Relaxed structures: Pm-3m Ti3AlN(110) on R-3m TlBiS2(10-14)

3 cells of Ti3AlN(110) on 2 of TlBiS2(10-14), with [001] along [1-210]; the film is strained by +0.3% and −0.2% in the plane and +0.1% along its normal. The learned potential PET-MAD placed the film on the substrate, for up to three pairs of terminations. DFT then relaxed up to 6 Å on each side of the interface, with the rest of the substrate held and the rest of the film rigid, and the same atoms of each slab alone.

The interface (12 Al, 16 Bi, 12 N, 32 S, 36 Ti and 16 Tl atoms), relaxed in r2SCAN+rVV10:
124
Lattice="4.1005 0 0 0 17.4879 0 0 0 48" pbc="T T F"
Tl 2.053 3.996 7.032
Tl 2.053 12.74 7.032
S 4.098 6.498 7.244
S 4.098 15.242 7.244
S 4.097 1.661 7.416
Bi 2.046 8.302 7.354
S 4.097 10.405 7.416
Bi 2.046 17.046 7.354
S 2.055 8.417 9.948
S 2.055 17.161 9.948
Bi 0.005 1.71 10.09
Bi 0.005 10.454 10.09
Tl 0.007 6.008 10.215
Tl 0.007 14.752 10.215
S 2.057 3.604 10.269
S 2.057 12.348 10.269
S 0 1.541 13.059
S 0 10.285 13.059
Bi 2.05 3.501 13.204
Tl 2.05 7.873 13.204
Bi 2.05 12.245 13.204
Tl 2.05 16.617 13.204
S 0 5.462 13.349
S 0 14.206 13.349
S 2.05 3.464 16.044
S 2.05 12.207 16.044
Tl 0 1.052 16.189
Bi 0 5.424 16.189
Tl 0 9.796 16.189
Bi 0 14.168 16.189
S 2.05 7.385 16.335
S 2.05 16.128 16.335
S 0 5.387 19.03
S 0 14.131 19.03
Tl 2.05 2.975 19.175
Bi 2.05 7.347 19.175
Tl 2.05 11.719 19.175
Bi 2.05 16.091 19.175
S 0 0.564 19.32
S 0 9.307 19.32
S 2.05 7.309 22.015
S 2.05 16.053 22.015
Bi 0 0.526 22.16
Tl 0 4.898 22.16
Bi 0 9.27 22.16
Tl 0 13.642 22.16
S 2.05 2.486 22.306
S 2.05 11.23 22.306
S 0.03 0.518 24.856
S 0.032 9.27 24.856
Bi 2.001 2.586 24.977
Bi 1.999 11.337 24.973
S 0.012 4.417 25.163
Tl 2.024 6.775 25.159
S 0.013 13.166 25.16
Tl 2.024 15.523 25.173
Tl 2.161 0.44 27.51
Tl 2.162 9.15 27.514
S 0.097 16.332 28.826
S 0.097 2.051 28.899
S 0.098 7.571 28.886
S 0.098 10.789 28.856
Bi 2.147 4.806 29.237
Bi 2.147 13.56 29.29
Ti 0.097 0.393 30.643
Ti 0.098 9.227 30.645
Ti 0.097 15.031 30.732
Ti 0.096 3.385 30.761
Ti 0.097 6.234 30.758
Ti 0.097 12.086 30.759
N 0.097 10.594 32.131
N 0.096 16.509 32.126
Al 2.147 1.877 32.177
N 0.097 4.812 32.205
Al 2.147 7.741 32.175
Al 2.147 13.549 32.186
Ti 2.147 4.808 32.282
Ti 2.147 10.618 32.347
Ti 2.147 16.487 32.334
Ti 0.097 12.083 33.642
Ti 0.097 15.008 33.623
Ti 0.097 0.416 33.676
Ti 0.097 3.362 33.685
Ti 0.097 6.259 33.687
Ti 0.097 9.2 33.678
N 0.096 1.89 35.111
Ti 2.147 1.892 35.111
Al 2.146 4.812 35.108
N 0.097 7.732 35.112
Ti 2.147 7.728 35.111
Al 2.146 10.644 35.105
N 0.097 13.557 35.094
Ti 2.147 13.551 35.124
Al 2.146 16.464 35.1
Ti 0.097 0.438 36.562
Ti 0.096 3.356 36.563
Ti 0.097 6.267 36.562
Ti 0.096 9.186 36.563
Ti 0.097 12.096 36.562
Ti 0.096 15.015 36.563
Al 2.144 1.897 38.025
N 0.092 4.813 38.023
Ti 2.14 4.807 37.954
Al 2.144 7.726 38.025
N 0.092 10.643 38.023
Ti 2.14 10.636 37.954
Al 2.144 13.555 38.025
N 0.092 16.472 38.023
Ti 2.14 16.466 37.954
Ti 0.091 0.386 39.547
Ti 0.092 3.404 39.54
Ti 0.091 6.216 39.547
Ti 0.092 9.233 39.54
Ti 0.091 12.045 39.547
Ti 0.092 15.063 39.54
N 0.099 1.897 40.828
Al 2.143 4.812 40.769
N 0.099 7.727 40.828
Al 2.143 10.641 40.769
N 0.099 13.556 40.828
Al 2.143 16.47 40.769
Ti 2.141 1.895 41.01
Ti 2.141 7.724 41.01
Ti 2.141 13.553 41.01

The strained slab of Pm-3m Ti3AlN(110) alone (12 Al, 12 N and 36 Ti atoms), relaxed in r2SCAN+rVV10:
60
Lattice="4.1005 0 0 0 17.4879 0 0 0 24" pbc="T T F"
Ti 0.098 0.405 6.934
Ti 0.098 3.395 6.935
Ti 0.098 6.234 6.934
Ti 0.098 9.224 6.935
Ti 0.098 12.063 6.934
Ti 0.098 15.054 6.935
Al 2.148 1.899 8.206
Al 2.148 7.728 8.206
Al 2.148 13.558 8.206
N 0.098 4.814 8.292
N 0.098 10.643 8.292
N 0.098 16.473 8.292
Ti 2.148 4.814 8.408
Ti 2.148 10.643 8.408
Ti 2.148 16.473 8.408
Ti 0.099 0.442 9.749
Ti 0.099 3.354 9.747
Ti 0.099 6.271 9.749
Ti 0.099 9.184 9.747
Ti 0.099 12.1 9.749
Ti 0.099 15.013 9.747
N 0.099 1.899 11.195
Ti 2.15 1.897 11.202
Al 2.149 4.813 11.188
N 0.099 7.728 11.195
Ti 2.15 7.727 11.202
Al 2.149 10.642 11.188
N 0.099 13.557 11.195
Ti 2.15 13.556 11.202
Al 2.149 16.472 11.188
Ti 0.1 0.438 12.645
Ti 0.1 3.357 12.646
Ti 0.1 6.268 12.645
Ti 0.1 9.186 12.646
Ti 0.1 12.097 12.645
Ti 0.1 15.015 12.646
Ti 2.144 4.808 14.036
Ti 2.144 10.637 14.036
Ti 2.144 16.466 14.036
Al 2.148 1.897 14.107
N 0.096 4.814 14.105
Al 2.148 7.727 14.107
N 0.096 10.643 14.105
Al 2.148 13.556 14.107
N 0.096 16.472 14.105
Ti 0.095 0.387 15.629
Ti 0.095 3.405 15.622
Ti 0.095 6.216 15.629
Ti 0.095 9.234 15.622
Ti 0.095 12.045 15.629
Ti 0.095 15.063 15.622
N 0.102 1.898 16.91
Al 2.147 4.812 16.851
N 0.102 7.727 16.91
Al 2.147 10.641 16.851
N 0.102 13.556 16.91
Al 2.147 16.471 16.851
Ti 2.144 1.895 17.092
Ti 2.144 7.724 17.092
Ti 2.144 13.554 17.092

The interface (12 Al, 16 Bi, 12 N, 32 S, 36 Ti and 16 Tl atoms), relaxed in r2SCAN+rVV10:
124
Lattice="4.1005 0 0 0 17.4879 0 0 0 48" pbc="T T F"
Tl 2.053 3.996 6.95
Tl 2.053 12.74 6.95
S 4.098 6.498 7.161
S 4.098 15.242 7.161
S 4.097 1.661 7.334
Bi 2.046 8.302 7.271
S 4.097 10.405 7.334
Bi 2.046 17.046 7.271
S 2.055 8.417 9.865
S 2.055 17.161 9.865
Bi 0.005 1.71 10.007
Bi 0.005 10.454 10.007
Tl 0.007 6.008 10.133
Tl 0.007 14.752 10.133
S 2.057 3.604 10.186
S 2.057 12.348 10.186
S 0 1.541 12.976
S 0 10.285 12.976
Bi 2.05 3.501 13.121
Tl 2.05 7.873 13.121
Bi 2.05 12.245 13.121
Tl 2.05 16.617 13.121
S 0 5.462 13.267
S 0 14.206 13.267
S 2.05 3.464 15.962
S 2.05 12.207 15.962
Tl 0 1.052 16.107
Bi 0 5.424 16.107
Tl 0 9.796 16.107
Bi 0 14.168 16.107
S 2.05 7.385 16.252
S 2.05 16.128 16.252
S 0 5.387 18.947
S 0 14.131 18.947
Tl 2.05 2.975 19.092
Bi 2.05 7.347 19.092
Tl 2.05 11.719 19.092
Bi 2.05 16.091 19.092
S 0 0.564 19.238
S 0 9.307 19.238
S 2.05 7.309 21.933
S 2.05 16.053 21.933
Bi 0 0.526 22.078
Tl 0 4.898 22.078
Bi 0 9.27 22.078
Tl 0 13.642 22.078
S 2.05 2.486 22.223
S 2.05 11.23 22.223
Tl 1.628 6.608 24.745
S 0.179 9.356 24.839
S 3.976 0.338 24.919
Bi 2.02 11.487 24.904
S 0.095 13.292 25.089
Bi 1.991 2.238 25.183
S 3.901 4.193 25.273
Tl 1.98 15.594 25.898
Tl 2.525 8.914 27.13
Bi 3.628 5.916 27.313
Tl 2.577 1.523 28.272
S 0.646 3.698 28.947
S 0.615 10.408 29.024
S 0.65 16.453 28.976
Bi 2.688 13.425 29.124
S 1.089 7.049 29.511
Ti 2.593 4.907 29.952
Ti 2.689 10.778 30.054
Ti 2.704 16.655 30.073
Ti 0.654 14.971 31.029
Ti 0.683 9.037 31.063
Ti 0.625 3.36 31.262
N 2.735 9.241 31.344
N 2.665 3.471 31.352
Al 0.651 12.146 31.397
N 2.702 15.254 31.43
Al 0.656 0.52 31.491
Al 0.653 6.204 31.584
Ti 2.705 13.515 32.487
Ti 2.703 1.917 32.608
Ti 2.735 7.759 32.718
Ti 2.724 4.875 32.903
Ti 2.71 10.675 32.862
Ti 2.71 16.582 32.902
N 2.709 0.663 34.234
Al 0.656 3.52 34.242
Al 0.662 9.34 34.227
Ti 0.656 12.265 34.228
N 2.706 12.313 34.203
Al 0.658 15.186 34.233
Ti 0.659 0.628 34.321
Ti 0.674 6.402 34.315
N 2.72 6.468 34.263
Ti 2.712 2.14 35.695
Ti 2.71 5.055 35.703
Ti 2.712 7.969 35.695
Ti 2.71 10.884 35.703
Ti 2.712 13.799 35.695
Ti 2.71 16.714 35.703
Al 0.659 0.607 37.144
Ti 0.656 3.544 37.101
Al 0.659 6.436 37.144
Ti 0.656 9.373 37.101
Al 0.659 12.266 37.144
Ti 0.656 15.203 37.101
N 2.708 3.582 37.157
N 2.708 9.412 37.157
N 2.708 15.241 37.157
Ti 2.709 1.975 38.484
Ti 2.709 7.804 38.484
Ti 2.709 13.634 38.484
Ti 2.709 4.87 38.77
Ti 2.709 10.7 38.77
Ti 2.709 16.529 38.77
Al 0.66 3.398 39.907
Al 0.66 9.228 39.907
Al 0.66 15.057 39.907
Ti 0.656 0.525 40.006
Ti 0.656 6.355 40.006
Ti 0.656 12.184 40.006
N 2.706 0.572 40.131
N 2.706 6.401 40.131
N 2.706 12.23 40.131
Ti 2.71 2.181 41.126
Ti 2.71 8.01 41.126
Ti 2.71 13.839 41.126

The strained slab of Pm-3m Ti3AlN(110) alone (12 Al, 12 N and 36 Ti atoms), relaxed in r2SCAN+rVV10:
60
Lattice="4.1005 0 0 0 17.4879 0 0 0 24" pbc="T T F"
Ti 2.697 5.078 6.536
Ti 2.697 10.907 6.536
Ti 2.697 16.736 6.536
N 2.697 3.48 7.53
N 2.697 9.309 7.53
N 2.697 15.138 7.53
Ti 0.646 3.46 7.706
Ti 0.647 9.29 7.706
Ti 0.646 15.119 7.706
Al 0.646 0.481 7.752
Al 0.646 6.31 7.752
Al 0.646 12.139 7.752
Ti 2.697 1.977 8.909
Ti 2.697 7.806 8.909
Ti 2.697 13.635 8.909
Ti 2.696 4.894 9.21
Ti 2.696 10.723 9.21
Ti 2.696 16.552 9.21
N 2.697 0.704 10.519
Al 0.646 3.555 10.519
N 2.696 6.533 10.519
Al 0.646 9.384 10.519
N 2.696 12.362 10.519
Al 0.646 15.214 10.519
Ti 0.646 0.663 10.584
Ti 0.646 6.492 10.584
Ti 0.646 12.321 10.584
Ti 2.698 2.191 11.997
Ti 2.696 5.106 12.004
Ti 2.698 8.02 11.997
Ti 2.696 10.936 12.004
Ti 2.698 13.85 11.997
Ti 2.696 16.765 12.004
Al 0.645 0.658 13.446
Ti 0.642 3.595 13.402
Al 0.645 6.487 13.446
Ti 0.642 9.425 13.402
Al 0.645 12.317 13.446
Ti 0.642 15.254 13.402
N 2.694 3.634 13.459
N 2.694 9.463 13.459
N 2.694 15.292 13.459
Ti 2.695 2.026 14.786
Ti 2.695 7.856 14.786
Ti 2.695 13.685 14.786
Ti 2.695 4.922 15.072
Ti 2.695 10.751 15.072
Ti 2.695 16.58 15.072
Al 0.646 3.45 16.209
Al 0.646 9.279 16.209
Al 0.646 15.108 16.209
Ti 0.642 0.577 16.307
Ti 0.642 6.406 16.307
Ti 0.642 12.235 16.307
N 2.692 0.623 16.433
N 2.692 6.452 16.433
N 2.692 12.282 16.433
Ti 2.696 2.232 17.428
Ti 2.696 8.061 17.428
Ti 2.696 13.891 17.428
